Relaxed structures from a DFT study of SiH3(NEt2) adsorbed on α-cristobalite SiO2(101) with 4.9 single silanols per nm²

They can include metastable forms and reference structures, such as a clean host or a free molecule. Learned potentials proposed many of the starting structures, and made any amorphous part.

A slab (C4H29NO64Si33), relaxed in r2SCAN+rVV10 with the first 40 atoms held:
131
Lattice="12.8567 0 0 -2.0524 12.6918 0 0 0 29" pbc="T T F"
H 7.08 2.814 5
H 3.353 5.987 5
H -0.375 9.16 5
H 8.755 12.333 5
H 1.73 0.184 5.474
H 10.859 3.357 5.474
H 7.132 6.53 5.474
H 3.405 9.703 5.474
O 5.86 1.102 6.332
O 2.133 4.275 6.332
O 11.262 7.448 6.332
O 7.535 10.621 6.332
Si 6.589 2.542 6.355
Si 2.862 5.715 6.355
Si -0.866 8.888 6.355
Si 8.264 12.061 6.355
Si 2.254 0.294 6.843
O 9.267 0.518 6.773
Si 11.383 3.467 6.843
O 5.539 3.691 6.773
Si 7.656 6.64 6.843
O 1.812 6.864 6.773
Si 3.929 9.813 6.843
O 10.941 10.037 6.773
O 0 2.816 6.898
O 9.129 5.989 6.898
O 5.402 9.162 6.898
O 1.675 12.335 6.898
Si 5.232 0.017 7.345
O 2.383 1.84 7.29
Si 1.505 3.19 7.345
O 11.512 5.013 7.29
Si 10.634 6.363 7.345
O 7.785 8.186 7.29
Si 6.907 9.536 7.345
O 4.058 11.358 7.29
O 7.806 2.577 7.414
O 4.078 5.75 7.414
O 0.351 8.923 7.414
O 9.48 12.096 7.414
Si 10.777 11.239 7.848
Si 9.107 1.72 7.852
O 10.409 2.677 7.863
Si 5.377 4.891 7.854
O 6.68 5.847 7.863
Si 1.648 8.065 7.852
O 2.953 9.017 7.865
O -0.773 12.189 7.866
O 5.269 0.64 8.83
O 1.54 3.833 8.823
O 10.671 7.008 8.821
O 6.909 10.159 8.837
O 1.434 7.496 9.349
O 10.545 10.668 9.34
O 8.936 1.156 9.355
O 5.187 4.314 9.352
O 0.125 2.124 10.219
O 9.198 5.339 10.208
Si 4.618 0.385 10.28
Si 0.881 3.555 10.263
Si 9.994 6.749 10.255
O 5.475 8.52 10.306
Si 6.267 9.934 10.301
O 1.785 11.658 10.265
O 3.589 1.592 10.595
O -0.165 4.736 10.61
O 8.981 7.954 10.598
O 5.274 11.155 10.656
Si 9.423 1.376 10.886
Si 5.663 4.519 10.889
Si 1.921 7.674 10.883
Si 11.066 10.848 10.859
O -0.324 10.201 11.017
O 10.894 0.761 11.132
O 7.142 3.916 11.123
O 3.39 7.048 11.082
O 9.54 2.945 11.26
O 5.771 6.082 11.273
O 2.023 9.226 11.317
O -1.651 12.404 11.272
O 5.77 0.417 11.41
Si 12.447 1.105 11.368
O 2.037 3.578 11.395
Si 8.684 4.309 11.356
O 11.152 6.744 11.388
Si 4.919 7.451 11.397
O 7.448 9.929 11.408
Si 1.201 10.621 11.367
Si 3.36 2.71 11.744
Si -0.392 5.87 11.742
O 8.377 0.613 11.842
O 4.624 3.714 11.836
O 0.883 6.86 11.828
Si 8.768 9.066 11.759
O 10.035 10.073 11.837
Si 5.066 12.294 11.8
O -0.171 1.803 12.825
O 8.899 5.027 12.809
O 1.366 11.343 12.806
O 5.009 8.073 12.892
H 0.743 1.785 13.142
O 3.015 1.964 13.154
H 9.798 4.974 13.163
O -0.737 5.165 13.172
H 8.642 7.378 13.216
O 8.518 8.335 13.189
H 5.87 8.357 13.217
H 3.383 1.078 13.265
H -0.395 4.275 13.315
O 4.936 11.66 13.282
H 4.128 11.176 13.477
H 1.014 10.816 13.602
H 0.092 8.283 13.691
H -1.196 9.466 13.666
H -0.869 12.158 14.046
C -0.499 8.945 14.327
H 2.408 8.266 14.563
H 10.973 7.383 14.83
H 10.721 11.156 14.757
N 0.439 9.936 14.901
C -1.261 11.766 14.986
C -1.273 8.125 15.347
Si 1.95 9.3 15.516
H 2.903 10.437 15.573
H -1.597 12.607 15.595
C -0.194 10.981 15.733
H 10.912 8.745 15.944
H -0.602 7.591 16.024
H 0.603 11.661 16.051
H -0.619 10.548 16.647
H 1.837 8.725 16.884

A slab (C4H29NO64Si33), relaxed in r2SCAN+rVV10 with the first 40 atoms held:
131
Lattice="12.8567 0 0 -2.0524 12.6918 0 0 0 29" pbc="T T F"
H 7.08 2.814 5
H 3.353 5.987 5
H -0.375 9.16 5
H 8.755 12.333 5
H 1.73 0.184 5.474
H 10.859 3.357 5.474
H 7.132 6.53 5.474
H 3.405 9.703 5.474
O 5.86 1.102 6.332
O 2.133 4.275 6.332
O 11.262 7.448 6.332
O 7.535 10.621 6.332
Si 6.589 2.542 6.355
Si 2.862 5.715 6.355
Si -0.866 8.888 6.355
Si 8.264 12.061 6.355
Si 2.254 0.294 6.843
O 9.267 0.518 6.773
Si 11.383 3.467 6.843
O 5.539 3.691 6.773
Si 7.656 6.64 6.843
O 1.812 6.864 6.773
Si 3.929 9.813 6.843
O 10.941 10.037 6.773
O 0 2.816 6.898
O 9.129 5.989 6.898
O 5.402 9.162 6.898
O 1.675 12.335 6.898
Si 5.232 0.017 7.345
O 2.383 1.84 7.29
Si 1.505 3.19 7.345
O 11.512 5.013 7.29
Si 10.634 6.363 7.345
O 7.785 8.186 7.29
Si 6.907 9.536 7.345
O 4.058 11.358 7.29
O 7.806 2.577 7.414
O 4.078 5.75 7.414
O 0.351 8.923 7.414
O 9.48 12.096 7.414
Si 1.648 8.065 7.85
Si 9.105 1.718 7.854
O 10.407 2.674 7.864
Si 5.376 4.892 7.851
O 6.68 5.845 7.865
O 2.954 9.017 7.865
Si 10.782 11.24 7.852
O -0.773 12.196 7.862
O 5.269 0.664 8.821
O 1.543 3.837 8.82
O 10.632 6.985 8.836
O 6.936 10.162 8.829
O 5.164 4.318 9.347
O 1.425 7.497 9.344
O 8.914 1.138 9.351
O 10.611 10.678 9.356
O 0.063 2.175 10.206
O 1.803 11.653 10.222
Si 4.609 0.394 10.262
Si 0.862 3.583 10.254
O 9.192 5.365 10.325
Si 9.993 6.774 10.303
O 5.5 8.504 10.28
Si 6.286 9.919 10.281
O 3.565 1.578 10.602
O -0.148 4.792 10.593
O 5.261 11.129 10.597
O 9.007 8.003 10.651
Si 9.392 1.351 10.885
Si 5.647 4.505 10.88
Si 1.939 7.68 10.867
Si -1.755 10.904 10.885
O 3.408 7.039 11.035
O 10.869 0.746 11.122
O 7.114 3.876 11.093
O -0.284 10.29 11.13
O 9.501 2.917 11.256
O 5.758 6.059 11.299
O 2.076 9.238 11.274
O -1.639 12.473 11.256
O 5.765 0.426 11.393
Si 12.411 1.143 11.355
O 2.017 3.572 11.389
Si 8.645 4.28 11.402
O 11.178 6.771 11.405
Si 4.936 7.453 11.379
O 7.446 9.959 11.403
Si 1.268 10.632 11.37
Si 3.335 2.705 11.742
Si 5.033 12.248 11.746
O 8.352 0.557 11.84
O 4.604 3.704 11.832
Si -0.363 5.901 11.756
O 0.908 6.9 11.84
Si 8.792 9.141 11.793
O 10.056 10.142 11.845
O -0.234 1.86 12.808
O 5.128 8.156 12.823
O 1.506 11.333 12.825
O 8.741 4.875 12.909
H 2.418 11.304 13.149
H 0.663 1.812 13.165
O 3.005 1.982 13.167
H -0.481 4.207 13.208
O -0.641 5.158 13.177
H 9.604 5.165 13.224
O 4.684 11.51 13.159
H 3.317 1.076 13.276
O 8.634 8.5 13.271
H 5.048 10.626 13.287
H 3.052 5.871 13.356
H 7.762 8.154 13.481
H 4.997 7.595 13.659
H 5.467 5.073 13.917
H 3.353 4.463 14.385
C 2.933 5.469 14.363
H 6.834 5.987 14.502
H 1.862 5.389 14.558
C 5.861 5.586 14.797
N 4.974 6.733 15.098
C 3.57 6.372 15.405
H 3.01 7.31 15.466
H 6.728 3.806 15.624
H 7.013 8.242 15.69
C 6.036 4.591 15.933
H 4.775 9.174 15.98
Si 5.628 7.973 16.144
H 5.092 4.115 16.204
H 3.499 5.898 16.393
H 6.445 5.068 16.827
H 5.641 7.597 17.583

A slab (C4H29NO64Si33), relaxed in r2SCAN+rVV10 with the first 40 atoms held:
131
Lattice="12.8567 0 0 -2.0524 12.6918 0 0 0 29" pbc="T T F"
H 7.08 2.814 5
H 3.353 5.987 5
H -0.375 9.16 5
H 8.755 12.333 5
H 1.73 0.184 5.474
H 10.859 3.357 5.474
H 7.132 6.53 5.474
H 3.405 9.703 5.474
O 5.86 1.102 6.332
O 2.133 4.275 6.332
O 11.262 7.448 6.332
O 7.535 10.621 6.332
Si 6.589 2.542 6.355
Si 2.862 5.715 6.355
Si -0.866 8.888 6.355
Si 8.264 12.061 6.355
Si 2.254 0.294 6.843
O 9.267 0.518 6.773
Si 11.383 3.467 6.843
O 5.539 3.691 6.773
Si 7.656 6.64 6.843
O 1.812 6.864 6.773
Si 3.929 9.813 6.843
O 10.941 10.037 6.773
O 0 2.816 6.898
O 9.129 5.989 6.898
O 5.402 9.162 6.898
O 1.675 12.335 6.898
Si 5.232 0.017 7.345
O 2.383 1.84 7.29
Si 1.505 3.19 7.345
O 11.512 5.013 7.29
Si 10.634 6.363 7.345
O 7.785 8.186 7.29
Si 6.907 9.536 7.345
O 4.058 11.358 7.29
O 7.806 2.577 7.414
O 4.078 5.75 7.414
O 0.351 8.923 7.414
O 9.48 12.096 7.414
Si 1.645 8.064 7.848
Si 9.105 1.718 7.856
O 10.408 2.673 7.864
Si 5.377 4.894 7.854
O 6.682 5.845 7.864
O 2.953 9.014 7.866
Si 10.782 11.239 7.852
O -0.774 12.196 7.862
O 5.261 0.653 8.827
O 1.542 3.831 8.823
O 10.654 6.996 8.828
O 6.945 10.149 8.836
O 1.388 7.491 9.334
O 8.91 1.158 9.361
O 5.179 4.34 9.361
O 10.607 10.676 9.355
O 0.069 2.157 10.209
O 1.782 11.648 10.233
Si 4.602 0.382 10.269
Si 0.861 3.569 10.254
O 9.201 5.333 10.252
Si 9.99 6.751 10.273
O 5.472 8.5 10.261
Si 6.287 9.899 10.286
O 3.57 1.577 10.613
O -0.161 4.771 10.59
O 8.98 7.959 10.614
O 5.278 11.123 10.596
Si 9.378 1.355 10.901
Si 5.638 4.538 10.902
Si 1.91 7.664 10.854
Si 11.077 10.89 10.892
O 3.377 7.016 10.983
O 10.858 0.759 11.135
O 7.113 3.934 11.143
O -0.307 10.28 11.145
O 9.48 2.919 11.299
O 5.729 6.088 11.342
O 2.05 9.221 11.265
O -1.665 12.457 11.275
O 5.761 0.402 11.398
Si 12.404 1.137 11.363
O 2.013 3.569 11.392
Si 8.659 4.305 11.387
O 11.155 6.751 11.395
Si 4.884 7.473 11.373
O 7.437 9.905 11.421
Si 1.249 10.618 11.376
Si 3.335 2.708 11.748
Si -0.386 5.883 11.747
O 8.339 0.553 11.848
O 4.599 3.714 11.837
O 0.886 6.88 11.835
Si 8.785 9.076 11.781
O 10.019 10.12 11.83
Si 5.032 12.227 11.753
O -0.231 1.862 12.812
O 4.981 8.219 12.798
O 1.497 11.306 12.835
O 8.848 5.005 12.852
H 0.666 1.804 13.168
O 3.004 1.993 13.176
H -0.456 4.205 13.221
H 9.755 5.04 13.185
O -0.703 5.136 13.161
H 8.507 7.414 13.23
O 8.665 8.364 13.228
H 2.41 11.272 13.155
O 4.691 11.476 13.157
H 3.334 1.096 13.302
H 5.008 10.567 13.252
H 3.064 5.918 13.359
H 4.96 7.663 13.647
H 5.473 5.117 13.955
H 3.354 4.537 14.426
C 2.941 5.545 14.377
H 6.842 6.043 14.524
H 1.87 5.478 14.574
C 5.866 5.652 14.823
N 4.991 6.813 15.088
C 3.582 6.473 15.396
H 3.03 7.417 15.425
H 6.709 3.882 15.707
H 7.063 8.265 15.737
H 4.847 9.294 15.865
C 6.03 4.688 15.989
Si 5.648 8.071 16.117
H 5.079 4.235 16.274
H 3.499 6.029 16.398
H 6.445 5.188 16.867
H 5.546 7.743 17.565

A slab (C4H29NO64Si33), relaxed in r2SCAN+rVV10 with the first 40 atoms held:
131
Lattice="12.8567 0 0 -2.0524 12.6918 0 0 0 29" pbc="T T F"
H 7.08 2.814 5
H 3.353 5.987 5
H -0.375 9.16 5
H 8.755 12.333 5
H 1.73 0.184 5.474
H 10.859 3.357 5.474
H 7.132 6.53 5.474
H 3.405 9.703 5.474
O 5.86 1.102 6.332
O 2.133 4.275 6.332
O 11.262 7.448 6.332
O 7.535 10.621 6.332
Si 6.589 2.542 6.355
Si 2.862 5.715 6.355
Si -0.866 8.888 6.355
Si 8.264 12.061 6.355
Si 2.254 0.294 6.843
O 9.267 0.518 6.773
Si 11.383 3.467 6.843
O 5.539 3.691 6.773
Si 7.656 6.64 6.843
O 1.812 6.864 6.773
Si 3.929 9.813 6.843
O 10.941 10.037 6.773
O 0 2.816 6.898
O 9.129 5.989 6.898
O 5.402 9.162 6.898
O 1.675 12.335 6.898
Si 5.232 0.017 7.345
O 2.383 1.84 7.29
Si 1.505 3.19 7.345
O 11.512 5.013 7.29
Si 10.634 6.363 7.345
O 7.785 8.186 7.29
Si 6.907 9.536 7.345
O 4.058 11.358 7.29
O 7.806 2.577 7.414
O 4.078 5.75 7.414
O 0.351 8.923 7.414
O 9.48 12.096 7.414
Si 9.1 1.718 7.848
O 10.408 2.668 7.866
Si 5.38 4.893 7.851
O 6.681 5.85 7.862
Si 1.65 8.065 7.856
O 2.953 9.019 7.864
Si 10.779 11.24 7.855
O -0.772 12.191 7.864
O 5.25 0.648 8.829
O 1.544 3.8 8.836
O 10.664 6.999 8.827
O 6.942 10.178 8.822
O 8.846 1.144 9.335
O 5.205 4.328 9.353
O 1.456 7.501 9.359
O 10.578 10.694 9.364
O 9.242 5.295 10.229
O 5.467 8.504 10.205
Si 4.591 0.403 10.276
O 0.082 2.141 10.263
Si 0.889 3.545 10.286
Si 10.008 6.721 10.269
Si 6.261 9.914 10.254
O 1.751 11.676 10.257
O 3.58 1.612 10.621
O -0.126 4.765 10.596
O 8.972 7.913 10.614
O 5.242 11.116 10.595
Si 9.369 1.316 10.855
Si 5.681 4.545 10.887
Si 1.925 7.695 10.899
Si 11.039 10.879 10.906
O 10.836 0.667 10.986
O 7.152 3.931 11.138
O 3.405 7.099 11.132
O -0.341 10.273 11.134
O 9.509 2.872 11.268
O 5.798 6.112 11.266
O 2.025 9.258 11.299
O 5.758 0.407 11.396
Si 12.342 1.122 11.377
O 2.038 3.556 11.422
Si 8.707 4.268 11.373
O 11.166 6.741 11.397
Si 4.951 7.481 11.359
O 7.415 9.908 11.389
Si 1.204 10.645 11.387
O -1.726 12.424 11.367
Si 8.736 9.046 11.745
O 8.345 0.531 11.836
Si 3.391 2.735 11.782
O 4.622 3.78 11.828
Si -0.368 5.872 11.752
O 0.888 6.888 11.845
O 10.001 10.049 11.836
Si 5.019 12.229 11.751
O 12.443 1.877 12.798
O 8.95 4.961 12.831
O 5.174 8.2 12.81
O 1.381 11.34 12.855
H 3.054 1.101 13.249
O 3.289 2.035 13.237
H -0.398 4.203 13.234
H 9.858 4.914 13.162
O -0.705 5.117 13.156
H 6.071 8.135 13.165
O 8.399 8.335 13.175
H 4.959 10.562 13.24
H 2.287 11.388 13.19
O 4.699 11.488 13.166
H 8.735 7.442 13.309
H 8.247 12.409 13.495
H 12.38 1.315 13.641
H 10.402 11.287 14.132
H 7.99 10.843 14.272
H -0.609 12.545 14.341
C 8.355 11.858 14.431
C 9.801 11.806 14.886
N 12.447 0.453 15.077
H 1.442 1.419 15.147
C 1.062 0.397 15.214
H 7.702 12.324 15.173
H 10.391 2.074 15.478
H 9.873 11.216 15.81
Si 11.606 1.557 16.149
H -0.31 2.67 16.415
C -0.481 12.427 16.486
H 0.61 12.45 16.504
H -0.79 11.383 16.554
H 1.213 0.258 17.376
H 11.203 0.915 17.429

A slab (C4H29NO64Si33), relaxed in r2SCAN+rVV10 with the first 40 atoms held:
131
Lattice="12.8567 0 0 -2.0524 12.6918 0 0 0 29" pbc="T T F"
H 7.08 2.814 5
H 3.353 5.987 5
H -0.375 9.16 5
H 8.755 12.333 5
H 1.73 0.184 5.474
H 10.859 3.357 5.474
H 7.132 6.53 5.474
H 3.405 9.703 5.474
O 5.86 1.102 6.332
O 2.133 4.275 6.332
O 11.262 7.448 6.332
O 7.535 10.621 6.332
Si 6.589 2.542 6.355
Si 2.862 5.715 6.355
Si -0.866 8.888 6.355
Si 8.264 12.061 6.355
Si 2.254 0.294 6.843
O 9.267 0.518 6.773
Si 11.383 3.467 6.843
O 5.539 3.691 6.773
Si 7.656 6.64 6.843
O 1.812 6.864 6.773
Si 3.929 9.813 6.843
O 10.941 10.037 6.773
O 0 2.816 6.898
O 9.129 5.989 6.898
O 5.402 9.162 6.898
O 1.675 12.335 6.898
Si 5.232 0.017 7.345
O 2.383 1.84 7.29
Si 1.505 3.19 7.345
O 11.512 5.013 7.29
Si 10.634 6.363 7.345
O 7.785 8.186 7.29
Si 6.907 9.536 7.345
O 4.058 11.358 7.29
O 7.806 2.577 7.414
O 4.078 5.75 7.414
O 0.351 8.923 7.414
O 9.48 12.096 7.414
Si 9.104 1.718 7.853
O 10.407 2.673 7.864
Si 5.379 4.892 7.854
O 6.68 5.848 7.864
Si 1.652 8.067 7.851
O 2.954 9.022 7.863
Si 10.779 11.237 7.852
O -0.775 12.193 7.863
O 5.265 0.662 8.819
O 1.504 3.816 8.836
O 10.648 7 8.825
O 6.929 10.187 8.819
O 8.896 1.141 9.347
O 10.589 10.651 9.346
O 5.192 4.322 9.354
O 1.471 7.505 9.355
Si 4.568 0.426 10.247
O 5.48 8.514 10.222
O 1.714 11.709 10.214
O 0.035 2.192 10.29
Si 0.843 3.595 10.292
O 9.189 5.341 10.253
Si 9.971 6.76 10.265
Si 6.251 9.941 10.255
O 3.558 1.643 10.557
O -0.144 4.827 10.639
O 8.952 7.971 10.59
O 5.222 11.139 10.589
Si 9.367 1.343 10.885
Si 5.652 4.527 10.895
Si 1.937 7.739 10.888
Si 11.053 10.874 10.883
O 10.832 0.718 11.117
O -0.33 10.272 11.142
O 7.124 3.927 11.156
O 3.406 7.134 11.159
O -1.69 12.442 11.239
O 9.492 2.909 11.26
O 5.762 6.094 11.275
O 2.058 9.306 11.259
O 5.715 0.43 11.388
Si 12.37 1.115 11.394
O 2.009 3.596 11.416
Si 8.675 4.294 11.388
O 11.129 6.793 11.393
Si 4.961 7.491 11.374
O 7.408 9.964 11.386
Si 1.212 10.677 11.365
Si 3.336 2.727 11.745
Si 8.727 9.095 11.736
Si 4.986 12.259 11.739
O 8.307 0.565 11.83
O 4.595 3.738 11.831
Si -0.391 5.965 11.768
O 0.875 6.971 11.835
O 10.002 10.084 11.829
O 5.221 8.192 12.825
O 1.441 11.386 12.817
O 12.529 1.73 12.885
O 8.911 4.969 12.853
O 3.04 1.941 13.137
H 6.139 8.17 13.135
H 3.29 1.01 13.188
H 0.566 1.815 13.237
H 9.809 4.905 13.205
O -0.742 5.318 13.214
O 8.36 8.373 13.152
H 2.344 11.339 13.162
O 4.63 11.529 13.151
H 8.772 7.524 13.342
H 5.009 10.658 13.311
H 2.428 5.489 13.415
H -0.136 4.685 13.62
H 4.081 5.972 13.687
H 2.59 7.89 14.102
H 5.937 5.018 14.194
C 3.131 5.795 14.195
H 5.623 3.316 14.538
H 1.038 3.631 14.512
C 2.646 7.088 14.841
C 5.772 4.295 14.995
N 3.312 4.683 15.123
H 1.653 6.959 15.277
H 6.681 4.268 15.599
H 3.326 7.413 15.631
Si 1.972 3.782 15.67
C 4.574 4.67 15.86
H 2.412 2.449 16.145
H 4.751 5.644 16.337
H 4.486 3.947 16.676
H 1.155 4.398 16.76
